Relaxed point defects in Ca4Ba3BrClH12 (P-6)

Each is one defect in a periodic cell, named by the atoms that it adds and removes. Nearby atoms may have rearranged, and its site needn't be the most stable one. Unless it was free, the lattice is the bulk crystal's, which may come from another functional.

One Cl vacancy (Ba9Br3Ca12Cl2H36, charge +1), loosely relaxed in r2SCAN:
62
Lattice="5.008 -8.6741 0 -5.008 -8.6741 0 0 0 -11.6932" pbc="T T T"
Ba 1.545 -7.816 -11.676
Ba -2.527 -6.097 -11.684
Ba 0.984 -3.438 -11.67
H -0.991 -8.225 -11.531
H 2.606 -5.418 -11.529
H -1.612 -3.713 -11.522
H -2.412 -11.89 -9.751
Ca -1.595 -9.671 -9.75
H 0.924 -9.315 -9.752
H -3.468 -7.882 -9.75
H 3.553 -7.734 -9.751
H -0.085 -1.72 -9.75
Ca -0.852 -13.899 -9.75
H 1.486 -13.493 -9.749
Ca 2.45 -11.134 -9.75
H -0.992 -8.222 -7.973
H 2.604 -5.42 -7.973
H -1.612 -3.713 -7.975
H -0.04 -15.031 -7.78
Br 0.001 -11.559 -7.803
H 3.033 -9.869 -7.781
H -2.984 -9.785 -7.778
Ca 5.003 -8.67 -7.798
Ba 1.548 -7.82 -7.818
Ba -2.527 -6.098 -7.823
Ba 0.983 -3.436 -7.829
H 1.529 -13.463 -5.862
H -2.408 -11.937 -5.861
H 0.881 -9.29 -5.862
H -3.424 -7.899 -5.858
H 3.545 -7.685 -5.861
Cl 0.008 -5.786 -5.919
H -0.124 -1.76 -5.859
Ca -0.843 -13.894 -5.833
Ca 2.443 -11.127 -5.834
Ca -1.593 -9.673 -5.833
H 0.012 -15.035 -3.904
Br 0.002 -11.56 -3.903
H -3.016 -9.829 -3.904
H 3.006 -9.822 -3.903
Ca 4.997 -8.67 -3.9
H -1.029 -8.336 -3.905
Ba 1.511 -7.768 -3.901
Ba -2.465 -6.089 -3.896
H 2.728 -5.392 -3.905
H -1.693 -3.617 -3.906
Ba 0.961 -3.49 -3.899
Ca -0.841 -13.894 -1.973
Ca 2.445 -11.132 -1.974
Ca -1.592 -9.669 -1.974
H 1.529 -13.462 -1.946
H -2.406 -11.936 -1.948
H 0.882 -9.293 -1.947
H -3.425 -7.899 -1.949
H 3.544 -7.683 -1.945
Cl 0.011 -5.786 -1.885
H -0.124 -1.759 -1.946
H -0.04 -15.032 -0.026
Br 0.001 -11.562 -0.005
H 3.032 -9.869 -0.027
H -2.984 -9.784 -0.029
Ca 5.002 -8.67 -0.007

One Cl vacancy (Ba9Br3Ca12Cl2H36, charge -1), relaxed in r2SCAN:
62
Lattice="5.008 -8.6741 0 -5.008 -8.6741 0 0 0 -11.6932" pbc="T T T"
H 0.03 -15.045 -11.672
Ca 4.998 -8.669 -11.683
Ba -2.443 -6.095 -11.666
Ba 0.946 -3.516 -11.662
Ba 1.485 -7.743 -11.649
H 1.513 -13.429 -9.75
H -2.372 -11.906 -9.751
H 0.875 -9.34 -9.751
H 3.573 -7.709 -9.751
H -0.153 -1.754 -9.751
Ca -0.862 -13.903 -9.748
Ca 2.474 -11.156 -9.749
Ca -1.593 -9.641 -9.748
H -3.424 -7.933 -9.747
Ba 1.484 -7.742 -7.851
H 0.029 -15.046 -7.827
Br 0.001 -11.56 -7.788
H -3.038 -9.844 -7.806
H 3.004 -9.799 -7.803
Ca 4.998 -8.669 -7.812
H -1.043 -8.362 -7.773
Ba -2.444 -6.092 -7.831
H 2.75 -5.393 -7.775
H -1.708 -3.595 -7.754
Ba 0.94 -3.519 -7.843
Ca -0.822 -13.908 -5.868
H 1.54 -13.448 -5.852
H -2.409 -11.957 -5.86
Ca 2.447 -11.104 -5.867
Ca -1.62 -9.683 -5.867
H 0.878 -9.28 -5.862
H -3.416 -7.931 -5.832
H 3.566 -7.667 -5.85
Cl 0.008 -5.788 -5.849
H -0.138 -1.748 -5.842
Ca 0.001 -17.343 -3.901
H 0.021 -15.038 -3.903
Br 0.001 -11.556 -3.904
H -3.02 -9.842 -3.903
H 3.011 -9.807 -3.905
H -1.034 -8.343 -3.904
Ba 1.513 -7.77 -3.906
Ba -2.477 -6.092 -3.904
H 2.738 -5.394 -3.906
H -1.695 -3.607 -3.902
Ba 0.96 -3.486 -3.904
H 1.54 -13.452 -1.952
H -2.405 -11.959 -1.951
H -3.415 -7.928 -1.978
H 3.564 -7.666 -1.957
Cl 0.01 -5.79 -1.958
H -0.148 -1.744 -1.966
Ca -0.822 -13.906 -1.939
Ca 2.447 -11.101 -1.94
Ca -1.616 -9.682 -1.939
H 0.872 -9.278 -1.947
H -1.705 -3.594 -0.054
Br 0 -11.56 -0.018
H -3.037 -9.836 0.001
H 3.003 -9.799 -0.001
H -1.042 -8.361 -0.034
H 2.752 -5.392 -0.029

One Br vacancy (Ba9Br2Ca12Cl3H36, charge +1), loosely relaxed in r2SCAN:
62
Lattice="5.008 -8.6741 0 -5.008 -8.6741 0 0 0 -11.6932" pbc="T T T"
H 1.412 -13.338 -9.883
H -2.239 -11.904 -9.878
H 0.827 -9.461 -9.885
Cl 0.006 -5.789 -9.755
Ca -0.862 -13.997 -9.712
Ca 2.539 -11.108 -9.711
Ca -1.665 -9.608 -9.711
H -3.44 -7.875 -9.742
H 3.529 -7.717 -9.745
H -0.085 -1.757 -9.749
H 0.007 -15.049 -7.796
Br 0.007 -11.558 -7.807
H -3.021 -9.821 -7.794
H 3.02 -9.826 -7.799
H -1.057 -8.316 -7.813
Ba 1.486 -7.818 -7.818
Ba -2.497 -6.046 -7.818
H 2.723 -5.431 -7.815
H -1.659 -3.607 -7.813
Ba 1.01 -3.492 -7.818
Ca 4.999 -8.672 -7.75
H 1.529 -13.447 -5.85
H -2.389 -11.953 -5.851
Ca 2.453 -11.128 -5.85
H 0.868 -9.302 -5.851
H -3.432 -7.889 -5.85
H 3.535 -7.701 -5.851
H -0.109 -1.759 -5.852
Ca -0.838 -13.905 -5.85
Ca -1.598 -9.672 -5.85
Cl 0.008 -5.79 -5.848
Ca 4.996 -8.674 -3.956
H 0.007 -15.049 -3.905
Br 0.003 -11.56 -3.899
H -3.022 -9.82 -3.908
H 3.02 -9.826 -3.903
H -1.058 -8.316 -3.887
Ba 1.488 -7.821 -3.881
Ba -2.498 -6.044 -3.883
H 2.723 -5.432 -3.886
H -1.658 -3.608 -3.887
Ba 1.012 -3.488 -3.885
Ca -0.861 -13.997 -1.989
Ca 2.54 -11.106 -1.991
Ca -1.667 -9.609 -1.991
H -3.44 -7.876 -1.96
H 3.53 -7.72 -1.957
H -0.085 -1.757 -1.952
Cl 0.008 -5.788 -1.947
H 1.413 -13.337 -1.819
H -2.238 -11.906 -1.823
H 0.826 -9.463 -1.816
H 0.008 -15.053 -0.004
H -3.022 -9.815 -0.005
H 3.018 -9.824 -0.004
Ca 4.996 -8.674 -0.006
H -1.02 -8.374 -0.004
Ba 1.522 -7.771 -0.006
Ba -2.477 -6.102 -0.006
H 2.756 -5.375 -0.005
H -1.725 -3.609 -0.004
Ba 0.96 -3.482 -0.004

One Br vacancy (Ba9Br2Ca12Cl3H36, charge -1), relaxed in r2SCAN:
62
Lattice="5.008 -8.6741 0 -5.008 -8.6741 0 0 0 -11.6932" pbc="T T T"
Ca -0.831 -13.865 -9.79
Ca 2.4 -11.143 -9.787
Ca -1.579 -9.699 -9.791
H 0.843 -9.34 -9.765
H 1.509 -13.425 -9.748
H -2.362 -11.939 -9.744
H -3.431 -7.907 -9.722
H 3.561 -7.686 -9.729
Cl 0.009 -5.791 -9.75
H -0.116 -1.734 -9.739
Ca -0.001 -17.344 -7.827
H 0.02 -15.036 -7.796
Br 0.001 -11.556 -7.78
H -3.016 -9.834 -7.791
H 3.012 -9.827 -7.798
H -1.018 -8.345 -7.789
Ba 1.521 -7.78 -7.809
Ba -2.473 -6.114 -7.804
H 2.724 -5.393 -7.79
H -1.695 -3.632 -7.794
Ba 0.958 -3.477 -7.807
Ca -0.835 -13.903 -5.852
H 1.529 -13.473 -5.854
Ca 2.447 -11.13 -5.852
Ca -1.598 -9.682 -5.85
H 0.895 -9.296 -5.851
H 3.558 -7.68 -5.852
H -0.137 -1.754 -5.851
H -2.411 -11.939 -5.849
H -3.425 -7.916 -5.849
Cl 0.012 -5.795 -5.848
H 0.012 -15.038 -3.908
Br 0.006 -11.561 -3.925
H -3.013 -9.838 -3.912
H 3.012 -9.823 -3.905
H -1.021 -8.34 -3.91
Ba 1.521 -7.781 -3.889
Ba -2.482 -6.106 -3.893
H 2.721 -5.392 -3.912
H -1.697 -3.627 -3.912
Ba 0.952 -3.475 -3.895
Ca 0 0.001 -3.88
H -2.362 -11.944 -1.96
H -3.438 -7.909 -1.981
H 3.565 -7.689 -1.965
Cl 0.013 -5.788 -1.951
H -0.117 -1.738 -1.962
Ca -0.829 -13.862 -1.906
H 1.512 -13.423 -1.949
Ca 2.406 -11.142 -1.915
Ca -1.578 -9.7 -1.913
H 0.845 -9.345 -1.936
H 0.016 -15.043 -0.003
H -3.029 -9.813 -0.007
H 3.027 -9.816 -0.005
Ca 5.005 -8.667 -0.008
H -1.061 -8.326 -0.006
Ba 1.474 -7.832 -0.007
Ba -2.498 -6.038 -0.005
H 2.719 -5.445 -0.002
H -1.695 -3.593 -0.003
Ba 1.044 -3.483 -0.001

One H vacancy (Ba9Br3Ca12Cl3H35, charge -1), loosely relaxed in r2SCAN:
62
Lattice="5.008 -8.6741 0 -5.008 -8.6741 0 0 0 -11.6932" pbc="T T T"
Ca 0.002 -17.317 -11.673
Ba 0.966 -3.469 -11.678
Ca -0.735 -14.032 -9.744
H 1.574 -13.389 -9.748
H -2.412 -11.911 -9.742
Ca 2.446 -11.121 -9.745
Ca -1.611 -9.66 -9.744
H 0.852 -9.299 -9.741
H 3.481 -7.701 -9.745
Cl 0.012 -5.793 -9.748
H -0.167 -1.785 -9.742
Ca 0.003 -17.317 -7.821
Br -0.005 -11.556 -7.794
H -3.01 -9.834 -7.763
H 3.005 -9.814 -7.791
H -1.016 -8.336 -7.755
Ba 1.515 -7.774 -7.792
Ba -2.498 -6.093 -7.791
H 2.721 -5.396 -7.793
H -1.688 -3.597 -7.77
Ba 0.966 -3.474 -7.812
H -0.001 -15.023 -7.715
Ca 2.442 -11.124 -5.856
Ca -1.611 -9.667 -5.853
Ca -0.851 -13.895 -5.844
H 1.479 -13.451 -5.816
H -2.408 -11.934 -5.843
H 0.888 -9.299 -5.845
H -3.418 -7.925 -5.798
H 3.546 -7.68 -5.829
Cl 0.03 -5.788 -5.84
H -0.134 -1.763 -5.824
Ca 0.002 -17.334 -3.901
H 0.005 -15.04 -3.892
Br -0.014 -11.54 -3.899
H -3.017 -9.838 -3.898
H 3.019 -9.827 -3.9
H -1.028 -8.331 -3.896
Ba 1.524 -7.773 -3.892
Ba -2.493 -6.091 -3.894
H 2.723 -5.392 -3.9
H -1.692 -3.617 -3.9
Ba 0.965 -3.488 -3.894
Ca -0.854 -13.895 -1.951
H 1.483 -13.443 -1.976
H -2.404 -11.944 -1.954
H 0.9 -9.31 -1.954
H -3.423 -7.93 -1.998
H 3.547 -7.685 -1.965
Cl 0.032 -5.788 -1.952
H -0.131 -1.761 -1.969
Ca 2.444 -11.129 -1.938
Ca -1.608 -9.669 -1.944
H 0.001 -15.024 -0.081
Br -0.014 -11.553 -0.003
H -3.011 -9.832 -0.034
H 3.004 -9.817 -0.004
H -1.014 -8.34 -0.044
Ba 1.519 -7.774 -0.012
Ba -2.498 -6.098 -0.003
H 2.723 -5.395 -0.001
H -1.688 -3.599 -0.02

One Ba vacancy (Ba8Br3Ca12Cl3H36, charge -2), loosely relaxed in r2SCAN:
62
Lattice="5.008 -8.6741 0 -5.008 -8.6741 0 0 0 -11.6932" pbc="T T T"
Ba 1.501 -7.761 -11.69
Ca -0.767 -13.882 -9.809
H -2.428 -11.92 -9.75
Ca 2.444 -11.187 -9.797
Ca -1.633 -9.647 -9.786
H 1.452 -13.321 -9.684
H 0.924 -9.307 -9.737
H 3.556 -7.63 -9.709
Cl 0.041 -5.794 -9.742
H -3.539 -8.093 -9.608
H -0.138 -1.817 -9.642
Ba -2.488 -6.098 -7.955
H 0.013 -15.054 -7.793
Br -0.037 -11.522 -7.75
H 3 -9.822 -7.772
H -1.026 -8.349 -7.826
Ba 1.522 -7.77 -7.814
H -1.686 -3.624 -7.779
Ba 0.965 -3.523 -7.798
Ca 0.005 -0.023 -7.82
H -3.017 -9.875 -7.744
H 2.75 -5.399 -7.75
Ca -0.784 -13.922 -5.847
H 1.568 -13.506 -5.848
H -2.408 -11.951 -5.848
Ca 2.445 -11.16 -5.847
Ca -1.605 -9.661 -5.847
H 0.894 -9.282 -5.847
H -3.401 -7.915 -5.848
H 3.553 -7.675 -5.848
Cl -0.065 -5.831 -5.85
H -0.146 -1.792 -5.847
H -3.017 -9.875 -3.952
H 0.013 -15.055 -3.901
Br -0.036 -11.52 -3.946
H 2.999 -9.822 -3.922
H -1.026 -8.348 -3.868
Ba 1.52 -7.769 -3.886
H 2.75 -5.399 -3.946
H -1.686 -3.625 -3.916
Ba 0.964 -3.525 -3.898
Ca 0.005 -0.025 -3.872
Ba -2.487 -6.098 -3.742
H -3.538 -8.091 -2.087
H -0.139 -1.82 -2.055
H 1.451 -13.32 -2.011
H 0.922 -9.306 -1.958
H 3.551 -7.626 -1.988
Cl 0.041 -5.796 -1.952
Ca -0.765 -13.883 -1.884
H -2.429 -11.921 -1.945
Ca 2.444 -11.186 -1.899
Ca -1.637 -9.648 -1.909
H -0.034 -14.971 0
Br -0.033 -11.512 -0.001
H -3.044 -9.872 0
H 3.133 -9.706 -0.002
Ca -4.833 -8.473 0.001
H -1.006 -8.456 -0.001
H 2.699 -5.347 -0.002
H -1.701 -3.461 -0.001
Ba 0.852 -3.476 -0.002

One Ba vacancy (Ba8Br3Ca12Cl3H36, charge -1, atomic moments summing to 0.2 μB), loosely relaxed in r2SCAN:
62
Lattice="5.008 -8.6741 0 -5.008 -8.6741 0 0 0 -11.6932" pbc="T T T"
Br 0.005 -11.448 -11.689
H -1.013 -8.405 -11.691
H 2.733 -5.315 -11.691
Ba 0.905 -3.426 -11.691
Ca -0.749 -13.812 -9.808
H -2.408 -11.879 -9.756
Ca -1.607 -9.606 -9.767
H 3.585 -7.633 -9.783
Cl 0.023 -5.744 -9.786
H 1.536 -13.249 -9.702
H 0.928 -9.253 -9.702
H -3.522 -8.071 -9.613
H -0.273 -1.93 -9.626
Ca 2.341 -11.11 -9.518
Ba -2.48 -6.081 -7.936
H 0.013 -15.028 -7.821
H -3.024 -9.837 -7.759
Ca 5.004 -8.671 -7.806
H -1.018 -8.306 -7.821
Ba 1.534 -7.685 -7.8
H 2.765 -5.354 -7.769
Ba 0.972 -3.504 -7.781
Br -0.041 -11.496 -7.744
H 2.969 -9.767 -7.73
H -1.713 -3.584 -7.71
Ca -0.79 -13.905 -5.846
H 1.543 -13.486 -5.842
H -2.396 -11.905 -5.845
Ca 2.433 -11.106 -5.846
Ca -1.617 -9.618 -5.844
H 0.883 -9.218 -5.846
H -3.417 -7.883 -5.845
H 3.559 -7.625 -5.844
Cl -0.074 -5.794 -5.842
H -0.142 -1.728 -5.846
H 2.974 -9.765 -3.966
H -1.713 -3.583 -3.978
Ca 0.003 -17.341 -3.886
H 0.014 -15.023 -3.867
Br -0.04 -11.496 -3.943
H -3.023 -9.837 -3.932
H -1.016 -8.306 -3.87
Ba 1.534 -7.688 -3.883
H 2.765 -5.351 -3.924
Ba 0.977 -3.496 -3.912
Ba -2.482 -6.089 -3.751
Ca 2.343 -11.096 -2.172
H -3.516 -8.07 -2.08
H -0.268 -1.924 -2.058
H 1.545 -13.243 -1.983
H 0.928 -9.249 -1.985
Ca -0.75 -13.806 -1.88
H -2.406 -11.879 -1.933
Ca -1.604 -9.604 -1.926
H 3.59 -7.635 -1.909
Cl 0.027 -5.743 -1.91
H -2.018 -3.893 -0.115
H 0.08 -14.813 0
H 3.191 -11.786 -0.038
H -3.022 -9.828 -0.001
Ca -4.689 -8.295 -0.005
Ba 1.534 -7.764 -0.005

One Ca vacancy (Ba9Br3Ca11Cl3H36, charge -2), loosely relaxed in r2SCAN:
62
Lattice="5.008 -8.6741 0 -5.008 -8.6741 0 0 0 -11.6932" pbc="T T T"
Ca -0.9 -13.857 -9.768
Ca 2.438 -11.193 -9.767
Ca -1.539 -9.648 -9.766
Cl 0.004 -5.788 -9.799
H 1.483 -13.516 -9.741
H -2.434 -11.88 -9.741
H 0.948 -9.298 -9.747
H -3.202 -7.91 -9.503
H 3.436 -7.484 -9.502
H -0.247 -1.954 -9.504
Ca 4.999 -8.672 -7.95
H 0.043 -15.024 -7.777
Br 0.002 -11.561 -7.796
H -3.023 -9.869 -7.78
H 2.976 -9.798 -7.778
Ba 1.504 -7.753 -7.781
Ba -2.457 -6.096 -7.781
Ba 0.946 -3.497 -7.786
H -1.02 -8.35 -7.748
H 2.729 -5.375 -7.749
H -1.711 -3.623 -7.743
H 3.515 -7.644 -5.85
Ca -0.825 -13.928 -5.845
H 1.498 -13.444 -5.848
H -2.381 -11.928 -5.847
Ca 2.462 -11.094 -5.847
Ca -1.638 -9.677 -5.848
H 0.874 -9.322 -5.847
H -3.378 -7.899 -5.847
Cl 0.007 -5.785 -5.843
H -0.147 -1.799 -5.847
H -1.71 -3.624 -3.95
H 0.042 -15.026 -3.917
Br 0 -11.561 -3.899
H -3.024 -9.866 -3.915
H 2.975 -9.799 -3.916
H -1.021 -8.35 -3.945
Ba 1.514 -7.754 -3.909
Ba -2.464 -6.091 -3.911
H 2.728 -5.376 -3.947
Ba 0.952 -3.493 -3.911
Ca 4.993 -8.671 -3.74
H -3.202 -7.911 -2.192
H 3.435 -7.481 -2.191
H -0.246 -1.954 -2.19
H 1.485 -13.518 -1.952
H -2.436 -11.882 -1.953
Ca -0.896 -13.856 -1.926
Ca 2.435 -11.19 -1.929
Ca -1.541 -9.65 -1.927
H 0.945 -9.297 -1.948
Cl 0.005 -5.784 -1.9
H -0.17 -14.885 0.001
Br 0.004 -11.563 0
H 2.954 -10.048 -0.001
H -2.784 -9.781 0
H -0.834 -8.321 -0.001
Ba 1.849 -7.754 -0.004
Ba -2.647 -6.378 -0.002
H 2.623 -5.216 -0.001
H -1.79 -3.792 -0.002
Ba 0.792 -3.203 0

One Ca vacancy (Ba9Br3Ca11Cl3H36, charge -1, atomic moments summing to 0.3 μB), loosely relaxed in r2SCAN:
62
Lattice="5.008 -8.6741 0 -5.008 -8.6741 0 0 0 -11.6932" pbc="T T T"
Ba -2.71 -6.593 -11.691
Cl -0.027 -5.773 -9.85
Ca -0.882 -13.861 -9.759
H 1.562 -13.497 -9.783
H -2.415 -11.858 -9.742
Ca -1.505 -9.651 -9.746
H 1.023 -9.308 -9.746
Ca 2.356 -11.199 -9.518
H -3.207 -7.943 -9.472
H 3.44 -7.496 -9.505
H -0.348 -1.982 -9.547
Ca 4.99 -8.654 -7.917
H 0.044 -15.017 -7.791
Br -0.022 -11.568 -7.784
H -3.033 -9.871 -7.788
H -1.017 -8.356 -7.766
Ba 1.502 -7.73 -7.785
Ba -2.456 -6.108 -7.781
H 2.728 -5.365 -7.772
Ba 0.944 -3.511 -7.782
H 2.957 -9.797 -7.742
H -1.731 -3.621 -7.694
Ca -0.836 -13.935 -5.846
H 1.485 -13.461 -5.847
H -2.396 -11.926 -5.848
Ca 2.441 -11.085 -5.848
Ca -1.65 -9.666 -5.847
H 0.862 -9.299 -5.846
H -3.395 -7.908 -5.848
H 3.514 -7.633 -5.847
Cl -0.001 -5.783 -5.846
H -0.148 -1.778 -5.847
H 2.955 -9.797 -3.953
H -1.731 -3.621 -4.002
H 0.044 -15.017 -3.901
Br -0.022 -11.57 -3.91
H -3.033 -9.87 -3.908
H -1.017 -8.357 -3.927
Ba 1.504 -7.729 -3.908
Ba -2.458 -6.109 -3.915
H 2.727 -5.365 -3.923
Ba 0.945 -3.511 -3.911
Ca 4.989 -8.654 -3.777
Ca 2.356 -11.198 -2.178
H -3.208 -7.943 -2.223
H 3.439 -7.495 -2.189
H -0.348 -1.982 -2.146
H -2.417 -11.858 -1.951
Ca -0.883 -13.86 -1.934
H 1.563 -13.498 -1.911
Ca -1.506 -9.653 -1.947
H 1.022 -9.308 -1.949
Cl -0.029 -5.77 -1.844
H -0.219 -14.94 0
Br 0.044 -11.557 -0.001
H 3.199 -11.631 -0.001
H 3.101 -10.704 -0.001
H -2.793 -9.678 0
H -0.76 -8.357 -0.002
Ba 1.895 -7.748 0
H 2.628 -5.204 0
Ba 0.881 -3.2 -0.002

One interstitial Cl atom (Ba9Br3Ca12Cl4H36, charge +1), loosely relaxed in r2SCAN:
64
Lattice="5.008 -8.6741 0 -5.008 -8.6741 0 0 0 -11.6932" pbc="T T T"
Br -0.001 -11.443 -11.666
H -3.107 -9.834 -11.654
Ba 1.32 -8.02 -11.652
Cl 2.938 -5.54 -11.678
Ba 0.836 -3.44 -11.652
H 2.929 -9.928 -11.597
Ca 4.871 -8.859 -11.584
H -1.178 -8.347 -11.65
Ba -2.456 -6.065 -11.641
H -1.758 -3.63 -11.629
H -3.554 -7.841 -9.793
H 1.394 -13.484 -9.722
H -2.457 -11.895 -9.671
Ca 2.378 -11.14 -9.665
Ca -1.701 -9.651 -9.691
H 3.586 -7.753 -9.684
Cl -0.017 -5.791 -9.711
H -0.195 -1.77 -9.725
H 0.781 -9.334 -9.626
Ca -0.871 -13.695 -9.351
H -3.11 -9.767 -7.779
H 2.972 -9.81 -7.757
H -1.091 -8.314 -7.77
Ba -2.518 -6.094 -7.751
H -1.768 -3.619 -7.768
H -0.04 -14.981 -7.683
Br -0.044 -11.484 -7.695
Ca 4.924 -8.616 -7.742
Ba 1.471 -7.754 -7.748
H 2.662 -5.329 -7.659
Ba 0.861 -3.436 -7.737
Ca -0.892 -13.858 -5.792
H 1.473 -13.44 -5.808
H -2.478 -11.852 -5.802
Ca 2.415 -11.091 -5.817
Ca -1.695 -9.602 -5.813
H 0.849 -9.241 -5.812
H -3.492 -7.866 -5.809
H 3.522 -7.649 -5.794
Cl -0.039 -5.765 -5.806
H -0.189 -1.705 -5.811
Br -0.014 -11.428 -3.951
H 2.974 -9.822 -3.896
Ca 4.918 -8.639 -3.888
H -1.081 -8.305 -3.866
Ba 1.482 -7.749 -3.853
Ba -2.509 -6.079 -3.874
H 2.684 -5.299 -3.901
H -1.761 -3.602 -3.856
Ba 0.863 -3.431 -3.874
H -0.051 -14.981 -3.836
H -3.11 -9.769 -3.85
Ca -0.826 -13.514 -2.236
H 0.769 -9.314 -1.983
H 1.465 -13.438 -1.91
H -2.455 -11.843 -1.949
Ca 2.436 -11.065 -1.934
Ca -1.693 -9.628 -1.936
H 3.502 -8.067 -1.888
H -3.457 -7.857 -1.896
Cl -0.032 -5.789 -1.895
H -0.186 -1.805 -1.849
H 0.365 -15.572 -1.056
H 0.031 -15.213 -0.415

One interstitial Br atom (Ba9Br4Ca12Cl3H36, charge +1), loosely relaxed in r2SCAN:
64
Lattice="5.008 -8.6741 0 -5.008 -8.6741 0 0 0 -11.6932" pbc="T T T"
H 3.123 -9.72 -11.676
H -1.254 -8.297 -11.65
Ba -2.5 -5.952 -11.652
H -1.741 -3.499 -11.674
H -3.089 -9.743 -11.611
Ba 1.19 -8.067 -11.567
Ca 0.032 -17.233 -11.203
H 0.281 -15.118 -11.049
H -2.409 -11.897 -9.778
Cl 0.012 -5.709 -9.764
H 1.611 -13.289 -9.672
Ca 2.471 -11.075 -9.636
Ca -1.678 -9.648 -9.645
H 0.812 -9.354 -9.564
H -0.111 -1.697 -9.637
Ca -0.699 -13.8 -9.524
H -3.373 -7.965 -9.537
H 3.568 -7.763 -9.549
H -1.017 -8.273 -7.767
Ba 1.548 -7.689 -7.782
Ba -2.438 -6.03 -7.764
Ba 0.988 -3.435 -7.779
Ca 0.002 -17.28 -7.682
H 0.065 -14.965 -7.707
Br -0.002 -11.498 -7.733
H -3.009 -9.797 -7.709
H 3.015 -9.757 -7.725
H 2.776 -5.321 -7.746
H -1.657 -3.548 -7.738
Ca -0.822 -13.805 -5.869
Ca 2.487 -11.027 -5.851
H 1.515 -13.379 -5.816
H -2.38 -11.853 -5.812
Ca -1.583 -9.573 -5.85
H 0.929 -9.158 -5.845
H -3.426 -7.846 -5.826
H 3.606 -7.601 -5.816
Cl 0.026 -5.715 -5.838
H -0.101 -1.642 -5.83
Ca -4.918 -8.613 -4.076
Br 0.102 -11.233 -3.996
H -3 -9.753 -3.933
H 3.086 -9.653 -3.867
H -1.026 -8.228 -3.875
Ba 1.518 -7.655 -3.905
Ba -2.458 -6.017 -3.912
H 2.783 -5.222 -3.924
H -1.699 -3.514 -3.917
Ba 0.926 -3.402 -3.91
H -0.016 -14.945 -3.834
Ca -0.665 -13.277 -2.331
H 3.685 -8.466 -2.07
H -0.136 -1.679 -2.054
H 1.572 -13.271 -1.991
H -2.394 -11.696 -1.997
Ca 2.514 -11.046 -1.968
H 1.068 -9.2 -2.013
H -3.472 -7.769 -1.982
H 3.778 -7.698 -2.027
Ca -1.776 -9.5 -1.948
Cl -0.07 -5.742 -1.946
Br 2.891 -5.616 -0.278
Br 0.082 -11.341 -0.041
Ba 0.815 -3.301 -0.022

One interstitial Br atom (Ba9Br4Ca12Cl3H36, charge -1), loosely relaxed in r2SCAN:
64
Lattice="5.008 -8.6741 0 -5.008 -8.6741 0 0 0 -11.6932" pbc="T T T"
Ba 1.511 -7.851 -11.667
H 3.055 -9.85 -11.643
H 2.674 -5.45 -11.634
H -0.052 -15.128 -11.544
H -3.029 -10.005 -11.528
Ca 0.002 -0.058 -11.329
H -1.583 -3.592 -11.173
Ca -0.879 -13.926 -9.751
H -2.413 -12.019 -9.779
Ca -1.612 -9.728 -9.757
H 1.436 -13.485 -9.691
Ca 2.402 -11.132 -9.671
H 0.833 -9.357 -9.726
H -3.461 -8.007 -9.662
H 3.535 -7.772 -9.672
Cl 0.002 -5.872 -9.743
H -0.137 -1.718 -9.636
H -0.016 -15.067 -7.832
Br -0.058 -11.595 -7.825
H -3.01 -9.91 -7.828
H 2.962 -9.831 -7.825
H -1.047 -8.381 -7.826
Ba 1.501 -7.796 -7.819
Ba -2.507 -6.146 -7.829
H 2.697 -5.433 -7.827
H -1.721 -3.649 -7.818
Ba 0.928 -3.525 -7.828
Ca -0.014 -0.039 -7.832
H 1.474 -13.463 -5.952
Ca 2.406 -11.127 -5.973
H -3.471 -7.99 -6.009
H 3.537 -7.745 -5.987
H -0.157 -1.732 -6.022
Ca -0.868 -13.925 -5.913
H -2.41 -12.021 -5.884
Ca -1.617 -9.721 -5.902
H 0.833 -9.356 -5.929
Cl -0.024 -5.838 -5.901
H -1.636 -3.494 -4.307
Ca -0.002 -0.045 -4.339
H -3.064 -9.988 -4.173
H -0.035 -15.11 -4.116
H 3.036 -9.797 -4.055
H -1.056 -8.415 -3.962
Ba 1.492 -7.827 -3.994
H 2.682 -5.445 -4.027
Br 0.101 -11.646 -3.925
Ba -2.525 -5.806 -3.86
Ba 0.897 -3.55 -3.927
Ca -1.055 -14.112 -1.978
H 1.009 -13.874 -1.975
H -2.386 -12.03 -1.981
Ca 2.607 -10.921 -2.048
Ca -1.378 -9.892 -1.953
H 0.888 -9.323 -1.987
Br -3.548 -8.113 -1.984
H 3.297 -7.73 -1.997
Cl 0.244 -5.974 -1.977
H -0.155 -1.98 -1.997
H -1.834 -4.27 -1.932
Ba -2.534 -5.806 -0.067
Br 0.112 -11.661 -0.031
H -1.042 -8.429 -0.003
Ba 0.877 -3.563 -0.036
